Relaxed point defects in Pd5Ge2 (C2/c)

Each is one defect in a periodic cell, named by the atoms that it adds and removes. Nearby atoms may have rearranged, and its site needn't be the most stable one. Unless it was free, the lattice is the bulk crystal's, which may come from another functional.

One Pd vacancy (Ge24Pd59), relaxed in r2SCAN:
83
Lattice="-6.405 -9.2428 0.04 12.8099 0 -0.08 11.7959 0 10.8222" pbc="T T T"
Pd 5.215 -5.335 0.043
Pd -1.226 -8.384 0.13
Pd 7.558 -7.126 0.136
Pd -1.214 -2.167 0.11
Ge 1.423 -7.692 0.217
Ge 7.791 -4.662 0.18
Ge 1.318 -1.54 0.252
Pd 3.435 -9.148 1.19
Pd 9.853 -5.791 1.184
Pd 3.414 -2.813 1.216
Pd 6.278 -2.964 1.323
Pd -0.127 -6.017 1.363
Pd 9.143 -2.813 1.43
Pd -3.688 -9.148 1.535
Pd 2.703 -5.791 1.462
Ge 11.238 -1.54 2.394
Ge -1.676 -7.692 2.508
Pd 4.999 -7.126 2.509
Ge 4.765 -4.662 2.465
Pd 13.771 -2.167 2.536
Pd 0.973 -8.384 2.595
Pd 7.341 -5.335 2.602
Ge 7.536 -7.774 2.694
Pd 11.389 -3.923 2.813
Pd 4.991 -0.849 2.821
Ge 7.583 -1.558 2.88
Ge 1.142 -4.601 2.96
Pd 9.605 -6.462 3.903
Pd 3.186 -3.46 3.943
Pd 9.615 -0.361 3.877
Pd 12.458 -0.088 3.908
Pd 12.444 -6.297 4.01
Pd 6.024 -3.224 4.048
Pd 2.514 -6.487 4.177
Pd 8.882 -3.409 4.164
Pd 15.287 -0.201 4.154
Ge 4.521 -7.708 5.075
Ge 17.277 -1.554 5.108
Pd 7.127 -7.04 5.164
Ge 10.892 -4.603 5.2
Pd 13.483 -3.908 5.276
Pd 7.116 -0.869 5.266
Pd 11.126 -8.404 5.527
Pd 11.131 -2.179 5.5
Ge 0.92 -7.707 5.638
Pd 4.74 -5.335 5.561
Ge 7.308 -4.644 5.611
Ge 13.715 -1.485 5.569
Pd 2.954 -8.888 6.617
Pd 9.31 -5.871 6.625
Pd 15.726 -2.771 6.585
Pd 12.176 -6.045 6.734
Pd 5.771 -9.031 6.774
Pd 15.042 -5.871 6.842
Pd 5.771 -2.943 6.774
Pd 8.588 -8.888 6.93
Pd 8.626 -2.771 6.883
Pd 13.226 -8.404 7.941
Ge 10.622 -7.707 7.91
Ge 17.045 -4.644 7.857
Ge 10.637 -1.485 7.899
Pd 6.803 -5.335 7.986
Pd 13.221 -2.179 7.968
Pd 10.869 -3.908 8.192
Pd 17.236 -0.869 8.201
Ge 13.46 -4.603 8.268
Ge 19.886 -1.554 8.28
Pd 4.415 -7.04 8.384
Ge 7.021 -7.708 8.473
Pd 21.875 -0.201 9.234
Pd 15.471 -3.409 9.304
Pd 9.028 -6.487 9.371
Pd 18.329 -3.224 9.42
Pd 11.909 -6.297 9.458
Pd 14.748 -6.462 9.565
Pd 8.357 -3.46 9.604
Pd 14.737 -0.361 9.591
Pd 11.894 -0.088 9.56
Ge 10.4 -4.601 10.588
Ge 16.77 -1.558 10.588
Pd 19.361 -0.849 10.647
Pd 12.964 -3.923 10.655
Ge 16.817 -7.774 10.773
